Relaxed structures from a DFT study of the 180° domain wall on (10-10) in wurtzite Al0.741Mg0.130Ti0.130N

They can include metastable forms and reference structures, such as a clean host or a free molecule. Learned potentials proposed many of the starting structures, and made any amorphous part.

The alloy with the wall at one place (Al80Mg14N108Ti14), relaxed in r2SCAN+rVV10:
216
Lattice="9.9665 0 0.0031 0 9.509 -0.0085 0.0071 1.5644 24.7543" pbc="T T T"
N 2.758 5.372 0.876
N 7.576 5.44 0.851
Al 4.695 5.483 0.948
Mg 9.702 5.478 0.938
Al 4.64 8.612 0.943
N 7.707 8.617 0.917
N 2.764 2.271 0.96
Al 4.672 2.29 1.015
N 7.71 2.334 0.976
Al 9.684 2.288 0.991
Al 9.687 8.613 0.964
N 2.816 8.742 1.065
N 5.267 7.046 1.718
N 0.226 0.723 1.839
Al 2.144 0.689 1.833
Al 7.141 6.995 1.797
N 5.269 0.724 1.881
Ti 7.191 0.663 1.866
N 0.324 3.761 1.907
Ti 2.214 3.877 1.865
N 5.193 3.875 1.865
Al 7.11 3.97 1.85
N 0.142 7.145 1.919
Mg 2.151 7.077 1.868
N 7.776 0.578 3.648
N 7.763 3.98 3.577
Al 9.66 0.708 3.681
N 2.704 0.765 3.672
Al 4.626 0.756 3.701
N 2.729 3.905 3.748
Al 4.66 3.88 3.731
Al 9.614 3.877 3.691
Mg 4.708 7.009 3.665
N 7.66 7.024 3.657
Al 9.591 7.025 3.659
N 2.661 7.028 3.87
N 0.23 2.289 4.599
Al 2.144 2.314 4.627
N 5.085 2.302 4.589
Mg 7.136 2.319 4.576
N 0.225 5.436 4.592
Al 7.141 5.443 4.563
N 0.225 8.634 4.591
Ti 2.166 8.615 4.601
Al 7.148 8.571 4.593
N 5.24 8.752 4.61
N 5.277 5.34 4.68
Al 2.118 5.456 4.671
N 2.68 2.294 6.446
Al 4.601 2.289 6.388
Al 9.655 2.318 6.424
Al 4.642 5.411 6.415
N 7.745 5.466 6.406
Al 9.661 5.465 6.41
N 7.716 8.49 6.367
Ti 4.716 8.637 6.428
Al 9.592 8.569 6.405
N 7.797 2.399 6.493
N 2.745 5.419 6.462
N 2.736 8.63 6.486
N 5.134 0.719 7.241
N 0.299 7.036 7.203
N 0.206 0.679 7.28
Al 2.149 6.991 7.349
Al 2.139 0.722 7.358
Mg 7.191 0.679 7.353
N 5.214 3.838 7.367
N 0.245 3.884 7.359
Al 2.151 3.87 7.367
Ti 7.177 3.878 7.36
N 5.224 6.967 7.362
Al 7.151 7.013 7.351
N 2.538 0.697 9.171
Mg 4.612 0.724 9.191
Ti 9.714 0.683 9.215
N 2.746 3.86 9.155
Al 4.647 3.851 9.211
N 7.749 3.878 9.235
Al 9.664 3.898 9.197
N 2.729 7.011 9.157
Al 4.648 6.97 9.183
N 7.607 7.006 9.164
Mg 9.656 6.998 9.154
N 7.787 0.676 9.348
N 0.239 2.311 10.104
Al 2.172 2.303 10.077
Al 7.135 2.293 10.105
N 5.288 2.377 10.143
N 0.295 5.357 10.136
Al 2.151 5.424 10.084
N 5.213 5.422 10.105
Al 7.121 5.467 10.111
N 5.252 8.502 10.117
Al 2.166 8.596 10.052
Al 7.15 8.557 10.07
N 0.278 8.673 10.206
N 2.795 2.365 11.82
N 2.815 8.513 11.828
Al 4.656 2.344 11.896
N 7.729 2.341 11.908
Al 9.64 2.312 11.936
N 2.751 5.444 11.901
Al 4.625 5.404 11.913
N 7.734 5.441 11.927
Al 9.655 5.414 11.902
N 7.688 8.539 11.909
Ti 4.706 8.593 11.914
Al 9.617 8.586 11.968
Al 2.155 3.847 12.732
N 0.274 3.851 12.701
Al 2.164 7.007 12.737
N 5.231 3.881 12.815
Al 7.148 3.883 12.824
N 0.24 7.02 12.796
N 5.22 6.971 12.814
Al 7.168 6.978 12.827
Mg 2.163 10.222 12.762
N 5.31 10.254 12.812
Ti 7.375 10.213 12.851
N 9.892 10.203 12.882
N 2.434 3.798 14.622
N 2.318 7.1 14.621
N 7.233 3.731 14.681
Mg 0.249 3.791 14.698
Al 5.322 3.806 14.694
Al 0.356 7.06 14.701
Al 5.333 7.062 14.714
N 7.211 7.123 14.675
Al 5.32 10.204 14.724
Al 0.334 10.197 14.751
N 2.227 10.211 14.762
N 7.243 10.188 14.773
Ti 2.673 5.412 15.526
Mg 7.917 5.432 15.533
Al 2.832 2.227 15.601
N 4.749 2.243 15.615
Al 7.844 2.264 15.639
N 4.747 5.45 15.56
N 9.969 5.533 15.631
N 4.74 8.628 15.586
Al 7.86 8.593 15.575
N 9.725 8.604 15.58
Al 2.82 8.668 15.579
N 9.685 2.144 15.711
N 2.228 8.669 17.335
Al 0.363 2.217 17.439
N 2.272 2.24 17.433
Al 5.339 2.186 17.408
N 2.304 5.309 17.383
Al 0.374 5.41 17.415
Ti 5.283 5.421 17.42
Al 0.361 8.624 17.388
Al 5.332 8.649 17.392
N 7.245 8.654 17.398
N 7.225 2.247 17.459
N 7.198 5.357 17.528
N 9.659 7.007 18.228
Al 2.781 3.785 18.34
N 4.74 3.767 18.321
Al 7.867 3.78 18.343
N 9.747 3.828 18.34
Mg 2.818 7.043 18.349
N 4.963 7.039 18.329
Ti 7.773 7.023 18.339
Al 2.808 10.142 18.328
N 4.752 10.166 18.339
Al 7.86 10.2 18.35
N 9.734 10.166 18.356
N 2.278 3.922 20.1
N 2.256 10.049 20.095
N 7.244 10.17 20.147
Al 0.39 3.818 20.17
Ti 5.309 3.789 20.183
N 7.251 3.816 20.173
Mg 0.383 7.024 20.217
N 7.252 7.012 20.231
Al 5.305 7.073 20.199
Al 0.385 10.143 20.168
Al 5.347 10.146 20.155
N 2.418 6.989 20.273
Al 7.881 2.202 21.047
Mg 2.775 2.217 21.088
N 4.9 2.232 21.108
N 9.764 2.24 21.062
N 9.717 5.278 21.129
Al 2.779 5.422 21.065
N 4.781 5.433 21.071
Al 7.89 5.415 21.057
Al 2.841 8.569 21.087
N 4.794 8.622 21.104
Al 7.865 8.632 21.105
N 9.691 8.714 21.13
Al 0.372 2.226 22.902
N 7.296 2.233 22.888
Al 0.38 5.434 22.874
N 2.314 5.389 22.928
Ti 5.271 5.441 22.94
N 7.212 5.454 22.87
N 2.237 8.51 22.858
Al 0.37 8.589 22.876
N 7.243 8.59 22.894
Al 5.358 8.655 22.925
Al 5.363 2.192 22.95
N 2.18 2.377 22.974
N 9.732 6.988 23.649
Al 2.813 3.813 23.81
Ti 7.801 3.843 23.804
N 9.702 3.852 23.827
Al 2.78 7.021 23.753
N 4.764 7.036 23.774
Al 7.869 7.058 23.781
Al 7.837 10.128 23.782
Mg 2.758 10.191 23.829
N 4.916 10.189 23.835
N 9.748 10.176 23.815
N 4.852 3.806 23.86

The alloy with the wall at one place (Al80Mg14N108Ti14), relaxed in r2SCAN+rVV10:
216
Lattice="9.9665 0 -0.0021 0 9.509 -0.0035 -0.0059 1.5774 24.744" pbc="T T T"
N 2.697 2.353 0.91
N 7.741 2.41 0.902
N 7.56 8.526 0.858
N 2.696 8.576 0.928
Al 4.691 8.582 0.932
Al 4.619 2.339 0.957
Al 9.639 2.337 0.956
N 2.775 5.474 1.034
Al 4.633 5.466 0.991
N 7.688 5.48 0.984
Al 9.647 5.475 0.981
Mg 9.661 8.591 0.96
Ti 2.196 0.709 1.808
N 5.032 0.724 1.825
Mg 7.139 0.707 1.765
N 0.247 3.905 1.813
Al 2.14 3.943 1.843
N 5.232 3.874 1.84
Al 7.118 3.878 1.807
Al 7.113 7.079 1.844
N 0.3 0.81 1.905
N 0.279 6.927 1.93
Al 2.135 6.989 1.873
N 5.207 7.029 1.877
N 2.75 3.946 3.598
Al 9.631 3.917 3.631
N 7.699 3.959 3.613
N 2.768 0.602 3.656
Ti 4.677 0.712 3.67
Al 9.61 0.695 3.681
Al 4.607 3.915 3.651
N 2.722 7.04 3.702
Al 4.596 6.972 3.653
N 7.718 7.034 3.672
Al 9.636 7.004 3.679
N 7.679 0.636 3.758
N 9.918 2.311 4.48
N 5.249 8.557 4.548
Mg 2.044 2.336 4.606
N 5.246 2.332 4.59
Ti 7.364 2.303 4.597
N 0.228 5.449 4.6
Al 2.148 5.423 4.585
N 5.233 5.456 4.574
Al 7.123 5.48 4.574
N 0.22 8.615 4.588
Al 2.12 8.577 4.576
Al 7.179 8.565 4.587
N 2.777 5.332 6.335
N 2.82 8.709 6.327
Al 4.583 2.353 6.426
Al 4.616 5.398 6.387
N 7.685 5.425 6.382
Al 9.625 5.446 6.421
Ti 4.671 8.589 6.411
N 7.648 8.611 6.415
Al 9.609 8.586 6.425
N 2.726 2.259 6.521
N 7.589 2.284 6.466
Mg 9.702 2.3 6.487
Al 2.138 0.694 7.311
N 5.228 0.726 7.318
Al 7.154 0.691 7.291
Al 2.15 3.871 7.345
N 5.227 3.874 7.33
Al 7.107 3.888 7.329
N 0.064 7.03 7.325
Mg 2.129 6.986 7.327
N 5.238 6.987 7.331
Al 7.178 6.993 7.287
N 0.28 0.536 7.364
N 0.278 4.01 7.388
N 7.711 0.717 9.105
Al 9.671 0.689 9.113
N 2.788 3.771 9.113
Al 4.62 3.885 9.148
N 7.705 3.865 9.116
Al 9.633 3.913 9.136
N 7.673 7.018 9.131
Al 9.636 6.988 9.15
N 2.739 0.667 9.174
Ti 4.648 0.709 9.189
Al 4.61 6.993 9.172
N 2.808 7.172 9.2
N 0.204 2.28 9.875
Al 2.088 2.306 9.976
N 5.281 2.279 10.015
Al 7.235 2.32 10.028
Al 7.184 5.409 10.027
N 5.249 5.45 10.011
Al 2.094 8.587 10.04
N 0.033 5.462 10.114
Mg 2.191 5.464 10.062
N 0.11 8.61 10.09
N 5.307 8.602 10.063
Ti 7.284 8.621 10.058
N 2.3 2.147 11.822
Mg 0.183 2.283 11.92
N 7.316 2.279 11.901
Al 5.254 5.418 11.915
N 7.224 5.433 11.918
N 2.217 8.607 11.938
Al 5.36 2.312 11.95
Al 0.338 5.448 11.974
Al 0.278 8.623 11.994
Al 5.298 8.624 11.991
N 7.234 8.662 11.994
N 2.173 5.567 12.055
N 4.814 3.853 12.701
Mg 2.795 3.859 12.813
Al 2.817 7.034 12.821
N 4.747 7.052 12.818
Ti 2.77 10.228 12.814
N 4.754 10.211 12.809
Al 7.832 3.863 12.864
N 9.691 3.974 12.908
Ti 7.761 6.988 12.872
N 9.667 7.054 12.886
N 9.688 10.092 12.935
Al 7.839 10.271 12.898
Mg 5.314 3.815 14.638
N 7.156 10.336 14.606
Al 0.258 3.858 14.683
N 7.361 3.865 14.673
N 7.161 6.908 14.655
Al 0.32 7.084 14.71
N 2.239 7.118 14.663
Al 5.27 7.063 14.661
Al 0.312 10.188 14.707
N 2.232 10.232 14.717
Al 5.306 10.238 14.7
N 2.177 3.823 14.828
N 9.71 2.249 15.59
Al 7.802 2.297 15.551
Al 7.835 5.393 15.574
Ti 2.705 5.455 15.58
N 4.619 5.543 15.579
N 9.766 5.498 15.598
N 4.73 8.635 15.56
N 9.83 8.625 15.624
Al 2.817 8.663 15.614
Mg 7.782 8.664 15.575
N 4.66 2.175 15.673
Al 2.805 2.264 15.666
N 7.134 5.352 17.336
Al 5.276 2.238 17.411
Al 0.308 2.3 17.392
N 7.188 2.299 17.394
Al 0.32 5.426 17.411
Ti 5.239 5.443 17.401
Al 0.372 8.629 17.403
N 2.28 8.646 17.441
Al 5.255 8.666 17.407
N 2.209 2.265 17.468
N 2.265 5.434 17.481
N 7.119 8.74 17.485
N 9.653 3.871 18.184
N 4.688 7.06 18.234
Al 7.791 3.858 18.31
Mg 7.769 7.033 18.339
N 9.859 7.029 18.297
N 9.714 10.198 18.335
Al 2.801 3.815 18.377
N 4.722 3.813 18.354
Al 2.791 7.063 18.352
Al 2.812 10.221 18.366
N 4.717 10.215 18.383
Ti 7.749 10.216 18.353
Mg 0.309 3.831 20.134
N 7.226 3.852 20.149
N 2.353 3.841 20.158
Al 5.302 3.813 20.187
Ti 0.257 7.032 20.177
N 2.254 7.036 20.189
Mg 5.325 7.071 20.194
Al 0.333 10.242 20.186
N 2.227 10.221 20.156
Al 5.266 10.201 20.21
N 7.187 10.211 20.227
N 7.357 7.03 20.296
Al 7.811 5.438 21.046
N 9.665 2.192 21.115
Al 2.825 2.284 21.074
N 4.74 2.267 21.106
Al 7.813 2.284 21.107
N 4.711 5.342 21.128
Al 2.8 5.394 21.071
Al 7.801 8.615 21.075
Al 2.812 8.668 21.097
N 9.713 8.662 21.067
N 9.695 5.505 21.159
N 4.676 8.726 21.161
N 2.217 5.354 22.844
N 2.171 8.719 22.837
Al 0.323 2.249 22.88
Al 5.31 2.242 22.915
N 2.236 2.27 22.897
N 7.192 2.292 22.916
Al 0.347 5.416 22.929
Ti 5.266 5.421 22.921
N 7.224 5.375 22.892
Al 0.32 8.681 22.902
Al 5.296 8.676 22.903
N 7.214 8.675 22.883
Al 2.753 3.844 23.744
Al 2.78 10.195 23.75
N 9.689 10.217 23.692
N 4.716 3.811 23.825
Al 7.836 3.816 23.803
N 9.75 3.84 23.79
N 9.674 7.042 23.789
Mg 2.722 7.055 23.78
Ti 7.69 7.06 23.81
N 4.71 10.207 23.809
Al 7.818 10.232 23.798
N 4.976 7.057 23.855

The alloy with the wall at one place (Al80Mg14N108Ti14), relaxed in r2SCAN+rVV10:
216
Lattice="9.9665 0 0 0 9.509 0 -0.0111 1.5684 24.7446" pbc="T T T"
N 2.696 2.354 0.909
N 7.74 2.411 0.902
N 7.561 8.529 0.86
N 2.695 8.578 0.929
Al 4.69 8.584 0.933
Al 4.619 2.341 0.957
Al 9.639 2.338 0.96
N 2.773 5.475 1.033
Al 4.632 5.467 0.989
N 7.688 5.481 0.985
Al 9.647 5.476 0.986
Mg 9.662 8.594 0.964
Ti 2.196 0.712 1.809
N 5.03 0.726 1.825
Mg 7.137 0.709 1.765
N 0.245 3.905 1.816
Al 2.139 3.943 1.842
N 5.231 3.876 1.838
Al 7.116 3.879 1.806
Al 7.113 7.081 1.843
N 0.3 0.813 1.91
N 0.277 6.929 1.931
Al 2.132 6.99 1.87
N 5.207 7.029 1.873
N 2.747 3.943 3.596
Al 4.606 3.917 3.649
Al 9.63 3.919 3.637
N 7.697 3.961 3.612
Al 4.594 6.973 3.647
N 2.766 0.608 3.658
Ti 4.678 0.719 3.671
Al 9.61 0.696 3.687
N 2.719 7.042 3.698
N 7.718 7.035 3.674
Al 9.636 7.007 3.685
N 7.678 0.64 3.759
N 9.902 2.312 4.494
N 5.252 8.557 4.533
Mg 2.032 2.338 4.609
N 5.256 2.34 4.583
Ti 7.377 2.306 4.598
Al 2.145 5.422 4.576
N 0.227 5.452 4.601
N 5.227 5.459 4.572
Al 7.114 5.482 4.569
N 0.218 8.618 4.594
Al 2.116 8.581 4.569
Al 7.179 8.567 4.583
N 2.78 5.33 6.324
N 2.826 8.703 6.315
Al 4.58 2.367 6.418
Al 4.615 5.401 6.394
N 7.681 5.418 6.372
Al 9.607 5.44 6.426
Ti 4.677 8.578 6.395
N 7.654 8.627 6.415
Al 9.608 8.599 6.446
N 2.74 2.268 6.515
N 7.594 2.28 6.48
Mg 9.682 2.284 6.518
Al 2.173 0.694 7.297
N 5.195 0.728 7.254
Al 7.143 0.691 7.27
Al 2.143 3.868 7.311
N 5.221 3.877 7.311
Al 7.132 3.89 7.314
Mg 2.139 6.991 7.263
N 5.25 6.988 7.309
Al 7.277 6.997 7.288
N 9.944 7.025 7.335
N 0.292 0.538 7.364
N 0.248 4.002 7.356
Al 0.394 0.697 9.2
N 2.391 0.676 9.201
Ti 5.155 0.707 9.195
N 7.149 0.719 9.18
N 2.261 3.773 9.178
Al 0.365 3.873 9.202
Al 5.299 3.924 9.208
N 7.228 3.876 9.198
Al 0.335 7.004 9.192
Al 5.296 6.981 9.209
N 7.255 7.024 9.201
N 2.171 7.149 9.229
N 9.688 2.254 9.923
Al 2.815 2.296 10.062
N 4.768 2.305 10.084
Al 7.852 2.331 10.056
Al 7.842 5.406 10.085
N 9.713 5.448 10.127
Mg 2.784 5.471 10.125
N 4.852 5.47 10.095
Al 2.782 8.582 10.088
N 4.756 8.573 10.126
Ti 7.779 8.63 10.088
N 9.682 8.641 10.138
N 2.326 2.154 11.85
Mg 0.271 2.283 11.905
Al 5.372 2.321 11.937
N 7.292 2.274 11.868
Al 5.298 5.42 11.906
N 7.249 5.442 11.899
N 2.24 8.607 11.926
N 7.19 8.664 11.934
Al 0.356 5.442 11.958
N 2.169 5.565 12.04
Al 0.321 8.624 11.978
Al 5.273 8.614 11.967
N 4.851 3.861 12.719
Mg 2.822 3.874 12.842
Al 2.823 7.022 12.837
N 4.759 7.044 12.84
Ti 2.789 10.224 12.847
N 4.756 10.211 12.822
Al 7.828 3.852 12.862
N 9.698 3.964 12.896
Ti 7.756 7.003 12.865
N 9.671 7.058 12.872
N 9.702 10.09 12.924
Al 7.841 10.272 12.875
N 7.168 10.331 14.592
Mg 5.33 3.814 14.651
Al 0.26 3.855 14.676
N 7.376 3.86 14.674
N 7.169 6.906 14.65
Al 0.32 7.082 14.703
N 2.24 7.115 14.667
Al 5.275 7.061 14.666
Al 0.309 10.184 14.703
N 2.232 10.228 14.732
Al 5.316 10.235 14.699
N 2.18 3.823 14.837
Al 7.811 2.29 15.548
N 9.716 2.246 15.591
Al 7.844 5.391 15.572
Ti 2.709 5.453 15.59
N 4.623 5.541 15.589
N 9.773 5.496 15.596
N 4.737 8.633 15.567
N 9.832 8.622 15.624
Al 2.823 8.658 15.622
Mg 7.785 8.663 15.575
N 4.667 2.171 15.677
Al 2.812 2.263 15.674
N 7.139 5.351 17.333
Al 5.28 2.235 17.414
Al 0.312 2.297 17.391
N 7.193 2.296 17.391
Al 0.322 5.424 17.41
Ti 5.244 5.443 17.407
Al 0.374 8.626 17.402
N 2.283 8.643 17.445
Al 5.259 8.665 17.412
N 2.213 2.264 17.471
N 2.267 5.432 17.487
N 7.124 8.738 17.484
N 9.656 3.869 18.185
N 4.691 7.06 18.239
Al 7.795 3.856 18.309
Mg 7.772 7.031 18.34
N 9.861 7.027 18.299
N 9.717 10.196 18.337
Al 2.804 3.812 18.381
N 4.726 3.811 18.356
Al 2.794 7.061 18.357
Al 2.815 10.219 18.37
N 4.72 10.213 18.387
Ti 7.753 10.214 18.354
Mg 0.31 3.83 20.134
N 7.228 3.85 20.148
N 2.355 3.84 20.16
Al 5.305 3.812 20.189
Ti 0.258 7.031 20.178
N 2.255 7.035 20.192
Mg 5.328 7.071 20.198
Al 0.335 10.242 20.187
N 2.229 10.22 20.158
Al 5.268 10.2 20.213
N 7.19 10.21 20.227
N 7.36 7.03 20.296
Al 7.812 5.437 21.046
N 9.667 2.191 21.118
Al 2.827 2.283 21.076
N 4.742 2.267 21.108
Al 7.815 2.284 21.108
N 4.713 5.341 21.129
Al 2.801 5.393 21.073
Al 7.803 8.614 21.076
Al 2.813 8.668 21.1
N 9.714 8.661 21.07
N 9.696 5.504 21.161
N 4.678 8.726 21.163
N 2.218 5.354 22.846
N 2.172 8.719 22.839
Al 0.324 2.249 22.881
Al 5.311 2.241 22.917
N 2.237 2.27 22.898
N 7.193 2.292 22.916
Al 0.347 5.416 22.93
Ti 5.267 5.42 22.922
N 7.225 5.374 22.892
Al 0.32 8.681 22.904
Al 5.297 8.676 22.905
N 7.215 8.675 22.884
Al 2.754 3.844 23.744
N 9.69 10.217 23.696
N 4.716 3.811 23.826
Al 7.837 3.816 23.803
N 9.75 3.84 23.794
N 9.674 7.042 23.792
Mg 2.723 7.055 23.779
Ti 7.69 7.059 23.81
Al 2.781 10.196 23.751
N 4.711 10.207 23.81
Al 7.819 10.233 23.799
N 4.977 7.056 23.854

The alloy with the wall at one place (Al80Mg14N108Ti14), relaxed in r2SCAN+rVV10:
216
Lattice="9.9665 0 0 0 9.509 0 -0.0111 1.5684 24.7446" pbc="T T T"
N 2.706 2.354 0.914
N 7.75 2.412 0.905
N 7.57 8.528 0.861
N 2.705 8.577 0.932
Al 4.7 8.583 0.936
Al 4.629 2.341 0.961
Al 9.648 2.338 0.962
N 2.784 5.476 1.037
Al 4.642 5.468 0.995
N 7.697 5.481 0.988
Al 9.656 5.477 0.987
Mg 9.67 8.593 0.966
Ti 2.204 0.711 1.811
N 5.041 0.725 1.828
Mg 7.149 0.708 1.769
N 0.255 3.906 1.816
Al 2.149 3.945 1.846
N 5.241 3.876 1.843
Al 7.127 3.879 1.811
Al 7.122 7.081 1.848
N 0.308 0.812 1.908
N 0.287 6.928 1.934
Al 2.143 6.991 1.875
N 5.216 7.031 1.88
N 2.757 3.949 3.6
Al 9.639 3.919 3.636
N 7.706 3.962 3.618
N 2.776 0.605 3.659
Ti 4.685 0.714 3.672
Al 9.617 0.698 3.686
Al 4.614 3.919 3.653
N 2.729 7.043 3.704
Al 4.603 6.975 3.654
N 7.726 7.036 3.676
Al 9.644 7.007 3.686
N 7.685 0.639 3.762
N 9.927 2.314 4.483
N 5.256 8.559 4.549
Mg 2.051 2.34 4.609
N 5.252 2.337 4.591
Ti 7.369 2.307 4.601
Al 2.154 5.425 4.586
N 0.234 5.45 4.604
N 5.24 5.46 4.576
Al 7.13 5.484 4.58
N 0.227 8.619 4.592
Al 2.126 8.581 4.578
Al 7.187 8.567 4.591
N 2.782 5.335 6.334
N 2.825 8.715 6.328
Al 4.589 2.359 6.425
Al 4.621 5.404 6.385
N 7.691 5.429 6.389
Al 9.628 5.447 6.428
Ti 4.676 8.59 6.409
N 7.656 8.614 6.417
Al 9.614 8.593 6.432
N 2.732 2.265 6.526
N 7.595 2.289 6.468
Mg 9.706 2.302 6.488
Al 2.14 0.701 7.317
N 5.239 0.728 7.307
Al 7.168 0.693 7.296
N 5.235 3.881 7.327
Al 7.119 3.893 7.34
N 0.065 7.034 7.324
Mg 2.129 6.987 7.323
N 5.247 6.99 7.337
Al 7.192 6.997 7.3
N 0.28 0.545 7.373
Al 2.151 3.877 7.351
N 0.277 4.008 7.394
N 7.705 0.716 9.114
Al 9.692 0.7 9.133
N 2.787 3.794 9.115
Al 4.619 3.904 9.131
N 7.7 3.865 9.133
Al 9.646 3.903 9.148
N 2.751 0.673 9.171
Ti 4.647 0.708 9.166
Al 4.603 6.985 9.167
N 7.681 7.027 9.15
Al 9.654 7.001 9.151
N 2.801 7.164 9.188
N 0.26 2.28 9.918
Al 2.123 2.325 10.007
N 5.237 2.285 10.017
N 5.248 5.455 10.046
Al 7.168 2.324 10.056
Al 7.143 5.408 10.055
N 0.08 5.468 10.108
Mg 2.16 5.471 10.102
N 0.188 8.617 10.096
Al 2.126 8.584 10.06
N 5.281 8.605 10.107
Ti 7.229 8.63 10.067
N 2.761 2.196 11.788
N 7.6 2.265 11.839
Al 4.652 2.303 11.879
Mg 9.654 2.313 11.896
Al 4.635 5.439 11.885
N 7.683 5.429 11.879
Al 9.636 5.425 11.927
N 2.731 8.588 11.892
Al 4.623 8.609 11.941
Al 9.676 8.631 11.931
N 7.742 8.703 11.93
N 2.83 5.589 12.001
N 5.238 3.862 12.649
Al 7.148 3.818 12.783
Mg 2.205 3.9 12.8
Al 2.11 7.02 12.782
Ti 7.223 7.004 12.827
N 0.143 7.051 12.818
N 5.283 7.067 12.784
Ti 2.236 10.213 12.822
N 5.118 10.197 12.784
Al 7.072 10.299 12.786
N 0.151 3.971 12.889
N 0.335 10.105 12.857
N 7.357 3.858 14.646
N 7.178 10.327 14.614
Mg 5.251 3.814 14.673
Al 0.257 3.864 14.695
N 7.221 6.915 14.697
Al 0.285 7.075 14.719
N 2.226 7.112 14.688
Al 5.305 7.072 14.708
Al 5.298 10.231 14.721
Al 0.342 10.192 14.751
N 2.287 10.229 14.777
N 2.222 3.828 14.883
Al 7.816 2.296 15.517
N 9.722 2.249 15.592
Al 7.845 5.371 15.559
Ti 2.733 5.467 15.588
N 9.758 5.489 15.609
N 4.649 5.557 15.586
Al 2.836 8.643 15.624
N 4.74 8.628 15.576
N 9.828 8.633 15.621
Mg 7.799 8.679 15.573
N 4.679 2.169 15.695
Al 2.836 2.264 15.697
N 7.148 5.341 17.335
Al 5.303 2.235 17.426
Al 0.32 2.299 17.401
N 7.212 2.295 17.386
Al 0.334 5.423 17.414
Ti 5.26 5.441 17.414
Al 0.383 8.625 17.406
N 2.291 8.639 17.449
Al 5.272 8.664 17.424
N 2.22 2.262 17.486
N 2.28 5.435 17.489
N 7.134 8.739 17.486
N 9.668 3.869 18.191
N 4.704 7.058 18.244
Al 7.807 3.852 18.312
Mg 7.782 7.028 18.335
N 9.87 7.028 18.298
N 9.729 10.195 18.338
Al 2.813 3.815 18.385
N 4.737 3.81 18.36
Al 2.803 7.059 18.362
Al 2.824 10.216 18.375
N 4.731 10.213 18.391
Ti 7.764 10.216 18.353
Mg 0.323 3.83 20.14
N 2.367 3.841 20.166
Al 5.315 3.812 20.194
N 7.239 3.849 20.151
Ti 0.266 7.031 20.179
N 2.264 7.034 20.197
Mg 5.341 7.07 20.203
Al 0.346 10.241 20.19
N 2.24 10.218 20.163
Al 5.279 10.2 20.218
N 7.2 10.21 20.229
N 7.372 7.028 20.294
Al 7.823 5.437 21.048
N 9.677 2.19 21.121
Al 2.837 2.282 21.08
N 4.752 2.266 21.112
Al 7.826 2.283 21.111
N 4.723 5.341 21.133
Al 2.811 5.394 21.078
Al 7.813 8.614 21.076
Al 2.823 8.666 21.104
N 9.725 8.66 21.072
N 9.707 5.504 21.164
N 4.688 8.724 21.166
N 2.182 8.718 22.843
Al 0.334 2.248 22.884
Al 5.321 2.241 22.921
N 2.247 2.27 22.902
N 7.203 2.292 22.919
Al 0.357 5.416 22.933
N 2.228 5.354 22.85
Ti 5.277 5.42 22.926
N 7.234 5.374 22.893
Al 0.33 8.68 22.907
Al 5.307 8.676 22.909
N 7.225 8.674 22.885
Al 2.763 3.844 23.749
N 9.699 10.216 23.698
N 4.726 3.811 23.83
Al 7.846 3.816 23.806
N 9.759 3.84 23.795
N 9.683 7.042 23.794
Mg 2.733 7.055 23.784
Ti 7.699 7.059 23.813
Al 2.79 10.195 23.754
N 4.72 10.207 23.813
Al 7.828 10.232 23.801
N 4.988 7.056 23.859
